Relaxed structures from a DFT study of a free-standing (001) film of 6 cation layers cut from polar orthorhombic (Pca21) ZrO2; polar axis c, 1×2 cell, with 3 × (F⁻ added on the positive face and O replaced by F on the negative face) per 53 Å² cell

They can include metastable forms, forms that only their symmetry keeps from distorting, and reference structures, such as a clean host or a free molecule. Many lattices were held, and may come from another functional. Learned potentials proposed many of the starting structures, and made any amorphous part.

A film (6 F, 45 O and 24 Zr atoms), relaxed in r2SCAN+rVV10:
75
Lattice="5.0622 0 0 0 10.5463 0 0 0 29.4" pbc="T T F"
F 2.053 4.008 7.001
O 1.742 1.049 7.177
F 1.9 6.765 7.244
O 4.827 8.825 7.761
F 4.793 3.318 7.926
Zr 2.859 2.36 8.143
O 4.239 5.874 8.288
Zr 0.978 5.132 8.439
Zr 3.423 7.669 8.452
Zr 0.732 10.448 8.464
O 4.084 0.893 8.761
O 2.276 9.208 9.407
O 2.362 3.888 9.537
O 1.77 1.421 9.712
O 1.892 6.532 9.705
O 0.088 4.542 10.379
O 4.289 7.371 10.443
O 0.092 9.926 10.554
Zr 3.317 0.244 10.741
Zr 3.416 5.463 10.832
Zr 1.092 8.132 10.979
Zr 1.034 2.848 11.092
O 4.255 1.992 11.277
O 2.498 4.065 12.128
O 2.618 9.295 12.074
O 2.029 1.284 12.246
O 2.137 6.676 12.212
O 4.544 5.934 12.827
O 0.285 8.631 12.923
O 0.324 3.319 13.128
Zr 3.534 2.472 13.324
Zr 3.592 7.729 13.383
Zr 1.253 5.158 13.542
Zr 1.246 10.375 13.578
O 4.462 0.675 13.743
O 2.823 3.944 14.686
O 2.684 9.168 14.667
O 2.225 1.388 14.78
O 2.34 6.559 14.763
O 4.746 7.269 15.371
O 0.462 4.611 15.478
O 0.501 9.899 15.628
Zr 3.723 0.195 15.839
Zr 3.762 5.489 15.975
Zr 1.442 2.865 16.11
Zr 1.439 8.085 16.083
O 4.65 1.993 16.259
O 2.852 4.062 17.242
O 3.029 9.293 17.228
O 2.418 1.291 17.328
O 2.509 6.685 17.322
O 4.906 5.977 17.92
O 0.667 8.635 18.04
O 0.661 3.347 18.129
Zr 3.917 2.466 18.365
Zr 3.966 7.762 18.516
Zr 1.558 5.143 18.65
Zr 1.664 10.386 18.695
O 4.893 0.709 18.836
O 3.161 3.944 19.744
O 3.072 9.169 19.778
O 2.683 1.403 19.886
O 2.695 6.559 19.861
O 0.744 4.572 20.574
O 0.09 7.207 20.605
O 0.84 9.826 20.739
Zr 4.187 0.356 21.014
Zr 3.998 5.369 21.081
Zr 1.839 8.089 21.094
Zr 1.958 2.899 21.25
O 0.171 1.961 21.392
F 3.286 9.406 22.238
O 3.077 4.177 22.316
F 2.824 1.375 22.399
F 2.803 6.83 22.399

A film (6 F, 45 O and 24 Zr atoms), relaxed in r2SCAN+rVV10:
75
Lattice="5.0622 0 0 0 10.5463 0 0 0 29.4" pbc="T T F"
F 2.033 4.007 7.001
O 1.723 1.05 7.177
F 1.882 6.765 7.242
O 4.81 8.824 7.76
F 4.774 3.317 7.926
Zr 2.841 2.36 8.143
O 4.22 5.873 8.287
Zr 0.959 5.132 8.438
Zr 3.406 7.669 8.451
Zr 0.714 10.448 8.463
O 4.066 0.892 8.76
O 2.259 9.208 9.405
O 2.345 3.888 9.538
O 1.752 1.421 9.713
O 1.874 6.532 9.702
O 0.07 4.54 10.377
O 4.272 7.37 10.443
O 0.074 9.925 10.552
Zr 3.299 0.243 10.739
Zr 3.397 5.462 10.831
Zr 1.076 8.131 10.977
Zr 1.015 2.847 11.091
O 4.237 1.989 11.276
O 2.48 4.065 12.132
O 2.602 9.295 12.071
O 2.012 1.284 12.25
O 2.12 6.674 12.207
O 4.529 5.931 12.823
O 0.27 8.633 12.922
O 0.302 3.32 13.12
Zr 3.514 2.472 13.324
Zr 3.576 7.725 13.376
Zr 1.232 5.152 13.544
Zr 1.23 10.374 13.581
O 4.45 0.686 13.755
O 2.809 3.934 14.698
O 2.329 6.551 14.747
O 2.676 9.168 14.662
O 2.211 1.389 14.791
O 4.732 7.256 15.364
O 0.449 4.59 15.482
O 0.486 9.895 15.618
Zr 3.714 0.203 15.846
Zr 3.744 5.473 15.972
Zr 1.437 2.854 16.136
Zr 1.432 8.075 16.059
O 4.641 1.997 16.296
O 3.021 9.289 17.219
O 2.403 1.28 17.343
O 2.834 4.055 17.275
O 2.493 6.675 17.292
O 4.898 5.952 17.879
O 0.669 8.626 18.003
O 0.661 3.324 18.205
Zr 3.901 2.468 18.399
Zr 3.968 7.759 18.461
Zr 1.523 5.146 18.682
Zr 1.642 10.35 18.698
O 4.864 0.677 18.83
O 3.169 3.942 19.813
O 2.727 6.561 19.771
O 3.097 9.153 19.78
O 2.645 1.383 19.882
O 0.13 7.145 20.452
O 0.796 4.597 20.675
O 0.829 9.798 20.746
Zr 4.181 0.282 20.979
Zr 3.985 5.539 21.082
Zr 1.916 8.002 21.12
Zr 1.887 2.839 21.189
O 0.14 1.962 21.3
F 3.269 9.443 22.248
O 2.917 6.755 22.273
F 2.828 1.434 22.393
F 3.125 4.069 22.399

A film (6 F, 45 O and 24 Zr atoms), relaxed in r2SCAN+rVV10:
75
Lattice="5.0622 0 0 0 10.5463 0 0 0 29.3" pbc="T T F"
F 3.332 3.621 7.031
O 3.049 6.532 7.001
F 3.132 9.45 7.143
O 0.202 0.896 7.638
F 0.24 5.878 8.044
O 0.742 8.499 8.04
Zr 2.17 5.179 8.087
Zr 3.989 7.748 8.283
Zr 1.584 10.234 8.339
Zr 4.408 2.481 8.434
O 1.058 3.436 8.588
O 2.794 1.272 9.309
O 2.609 6.54 9.544
O 3.336 4.088 9.552
O 3.067 9.151 9.61
O 4.926 7.209 10.31
O 0.7 9.968 10.318
O 4.989 1.999 10.417
Zr 1.782 2.882 10.593
Zr 1.605 8.084 10.792
Zr 3.919 0.186 10.865
Zr 4.038 5.493 10.987
O 0.815 4.613 11.141
O 2.431 1.384 11.962
O 3.043 3.907 12.12
O 2.561 6.688 12.071
O 2.906 9.313 12.128
O 4.768 0.718 12.802
O 0.512 8.565 12.759
O 4.753 5.946 13.022
Zr 1.533 5.09 13.215
Zr 1.452 10.371 13.296
Zr 3.813 2.454 13.468
Zr 3.8 7.779 13.456
O 0.596 3.3 13.641
O 2.376 1.25 14.565
O 2.235 6.56 14.6
O 2.836 4.012 14.671
O 2.716 9.185 14.671
O 0.313 9.901 15.273
O 4.595 7.235 15.383
O 4.558 1.979 15.524
Zr 1.334 2.823 15.735
Zr 1.296 8.114 15.877
Zr 3.617 0.166 15.985
Zr 3.613 5.488 16.014
O 0.407 4.617 16.162
O 2.03 1.373 17.125
O 2.205 6.688 17.146
O 2.64 3.916 17.224
O 2.548 9.311 17.225
O 0.152 8.601 17.816
O 4.392 0.716 17.937
O 4.397 5.972 18.031
Zr 1.139 5.09 18.264
Zr 1.09 10.386 18.416
Zr 3.5 7.77 18.549
Zr 3.395 2.465 18.592
O 0.168 3.332 18.735
O 1.898 6.568 19.645
O 1.991 1.247 19.675
O 2.378 4.027 19.782
O 2.365 9.183 19.761
O 4.316 7.2 20.474
O 4.972 9.834 20.49
O 4.221 1.905 20.639
Zr 0.874 2.98 20.911
Zr 3.223 0.167 20.99
Zr 1.063 7.993 20.98
Zr 3.104 5.524 21.146
O 4.893 4.587 21.286
F 1.775 1.484 22.136
O 1.986 6.801 22.214
F 2.239 4 22.297
F 2.261 9.456 22.299

A film (6 F, 45 O and 24 Zr atoms), relaxed in r2SCAN+rVV10:
75
Lattice="5.0622 0 0 0 10.5463 0 0 0 29.4" pbc="T T F"
F 2.044 9.287 7.003
F 1.893 1.499 7.244
O 1.733 6.329 7.179
O 4.82 3.557 7.763
F 4.784 8.597 7.929
Zr 2.851 7.64 8.145
O 4.229 0.607 8.294
Zr 0.969 10.412 8.441
Zr 3.415 2.404 8.454
Zr 0.723 5.182 8.465
O 4.075 6.172 8.762
O 2.268 3.942 9.407
O 2.355 9.168 9.54
O 1.883 1.266 9.704
O 1.761 6.701 9.714
O 4.28 2.106 10.447
O 0.081 9.821 10.381
O 0.084 4.66 10.555
Zr 3.309 5.524 10.741
Zr 3.408 0.196 10.832
Zr 1.086 2.866 10.979
Zr 1.025 8.128 11.093
O 4.247 7.27 11.278
O 2.611 4.029 12.073
O 2.491 9.346 12.133
O 2.129 1.409 12.208
O 2.022 6.565 12.251
O 4.538 0.665 12.824
O 0.28 3.367 12.924
O 0.313 8.6 13.122
Zr 3.525 7.753 13.325
Zr 3.586 2.46 13.377
Zr 1.242 10.433 13.544
Zr 1.24 5.109 13.582
O 4.459 5.966 13.755
O 2.338 1.286 14.747
O 2.686 3.904 14.662
O 2.818 9.215 14.699
O 2.22 6.671 14.791
O 4.74 1.992 15.364
O 0.459 9.872 15.483
O 0.496 4.631 15.619
Zr 3.723 5.483 15.847
Zr 3.753 0.207 15.972
Zr 1.441 2.809 16.058
Zr 1.445 8.135 16.135
O 4.649 7.279 16.294
O 3.03 4.022 17.218
O 2.501 1.409 17.291
O 2.411 6.56 17.341
O 2.843 9.336 17.274
O 4.905 0.686 17.879
O 0.678 3.359 18.002
O 0.67 8.604 18.205
Zr 3.909 7.749 18.398
Zr 3.976 2.493 18.46
Zr 1.649 5.084 18.695
Zr 1.531 10.427 18.68
O 4.871 5.956 18.825
O 2.734 1.296 19.77
O 3.104 3.888 19.779
O 3.176 9.223 19.811
O 2.652 6.664 19.88
O 0.136 1.88 20.45
O 0.835 4.533 20.743
O 0.803 9.879 20.673
Zr 4.188 5.562 20.976
Zr 3.991 0.274 21.081
Zr 1.923 2.737 21.118
Zr 1.894 8.12 21.185
O 0.146 7.243 21.293
F 3.275 4.179 22.246
O 2.924 1.491 22.271
F 2.835 6.715 22.389
F 3.13 9.35 22.397

A film (6 F, 45 O and 24 Zr atoms), relaxed in r2SCAN+rVV10:
75
Lattice="5.0622 0 0 0 10.5463 0 0 0 29.4" pbc="T T F"
F 2.188 3.925 7.016
F 1.825 1.013 7.153
F 1.941 6.706 7.236
O 4.889 8.793 7.821
O 4.96 3.253 8.213
Zr 3.147 2.535 8.268
O 4.27 5.876 8.324
Zr 0.963 5.031 8.453
Zr 3.418 7.634 8.461
Zr 0.723 10.422 8.549
O 4.029 0.749 8.702
O 2.285 9.193 9.423
O 2.47 3.929 9.599
O 1.818 1.433 9.679
O 1.925 6.537 9.714
O 0.176 4.637 10.5
O 4.295 7.397 10.47
O 0.122 9.949 10.546
Zr 3.3 0.23 10.74
Zr 3.443 5.485 10.876
Zr 1.11 8.098 10.98
Zr 1.031 2.847 11.051
O 4.246 2.005 11.195
O 2.507 4.053 12.14
O 2.616 9.295 12.076
O 2.024 1.287 12.221
O 2.139 6.676 12.225
O 4.528 5.939 12.88
O 0.286 8.628 12.92
O 0.315 3.301 13.106
Zr 3.523 2.481 13.304
Zr 3.592 7.742 13.398
Zr 1.25 5.14 13.53
Zr 1.234 10.381 13.562
O 4.447 0.67 13.699
O 2.814 3.938 14.681
O 2.672 9.175 14.663
O 2.218 1.391 14.761
O 2.32 6.559 14.761
O 4.721 7.29 15.389
O 0.451 4.61 15.462
O 0.489 9.909 15.608
Zr 3.711 0.2 15.823
Zr 3.753 5.493 15.961
Zr 1.434 2.866 16.097
Zr 1.429 8.091 16.075
O 4.64 1.996 16.238
O 2.843 4.068 17.229
O 3.018 9.301 17.216
O 2.41 1.296 17.311
O 2.498 6.689 17.314
O 4.897 5.976 17.909
O 0.658 8.641 18.026
O 0.654 3.348 18.113
Zr 3.91 2.47 18.348
Zr 3.958 7.764 18.498
Zr 1.551 5.147 18.637
Zr 1.657 10.39 18.681
O 4.885 0.713 18.817
O 3.155 3.946 19.729
O 2.69 6.562 19.848
O 3.066 9.171 19.762
O 2.677 1.407 19.868
O 0.738 4.575 20.559
O 0.086 7.209 20.589
O 0.835 9.83 20.721
Zr 4.182 0.358 20.995
Zr 3.993 5.373 21.065
Zr 1.834 8.092 21.078
Zr 1.953 2.902 21.234
O 0.164 1.964 21.371
F 3.282 9.41 22.222
O 3.07 4.18 22.3
F 2.819 1.377 22.381
F 2.799 6.834 22.384

A film (6 F, 45 O and 24 Zr atoms), relaxed in r2SCAN+rVV10:
75
Lattice="5.0622 0 0 0 10.5463 0 0 0 29.4" pbc="T T F"
F 2.213 3.898 7.01
F 1.848 0.986 7.147
F 1.96 6.679 7.229
O 4.909 8.767 7.811
O 4.982 3.225 8.204
Zr 3.169 2.507 8.263
O 4.294 5.849 8.309
Zr 0.985 5.003 8.446
Zr 3.441 7.605 8.452
Zr 0.745 10.394 8.542
O 4.051 0.722 8.696
O 2.306 9.164 9.416
O 2.493 3.9 9.596
O 1.839 1.404 9.676
O 1.948 6.508 9.707
O 0.195 4.607 10.491
O 4.318 7.365 10.463
O 0.142 9.917 10.538
Zr 3.32 0.2 10.733
Zr 3.463 5.456 10.872
Zr 1.051 2.82 11.048
Zr 1.133 8.068 10.974
O 4.268 1.971 11.192
O 2.528 4.025 12.142
O 2.638 9.266 12.071
O 2.047 1.259 12.224
O 2.161 6.646 12.219
O 4.554 5.909 12.873
O 0.308 8.603 12.916
O 0.331 3.275 13.094
Zr 3.542 2.451 13.303
Zr 3.615 7.71 13.392
Zr 1.269 5.105 13.533
Zr 1.258 10.351 13.566
O 4.474 0.654 13.714
O 2.839 3.899 14.694
O 2.348 6.523 14.748
O 2.702 9.147 14.658
O 2.242 1.363 14.774
O 4.746 7.248 15.385
O 0.476 4.559 15.468
O 0.511 9.875 15.599
Zr 3.741 0.179 15.832
Zr 3.774 5.449 15.962
Zr 1.467 2.827 16.128
Zr 1.46 8.052 16.054
O 4.671 1.97 16.281
O 3.05 9.268 17.21
O 2.434 1.256 17.332
O 2.865 4.033 17.265
O 2.521 6.651 17.287
O 4.928 5.925 17.872
O 0.699 8.607 17.994
O 0.692 3.3 18.193
Zr 3.932 2.444 18.389
Zr 3.998 7.733 18.448
Zr 1.555 5.123 18.674
Zr 1.675 10.327 18.691
O 4.897 0.655 18.822
O 3.202 3.917 19.803
O 2.76 6.537 19.763
O 3.13 9.128 19.77
O 2.678 1.36 19.873
O 0.165 7.12 20.442
O 0.83 4.571 20.665
O 0.862 9.774 20.737
Zr 4.216 0.259 20.97
Zr 4.019 5.516 21.073
Zr 1.95 7.978 21.111
Zr 1.922 2.816 21.181
O 0.177 1.936 21.294
F 3.3 9.42 22.238
O 2.951 6.731 22.264
F 2.866 1.41 22.384
F 3.158 4.046 22.39
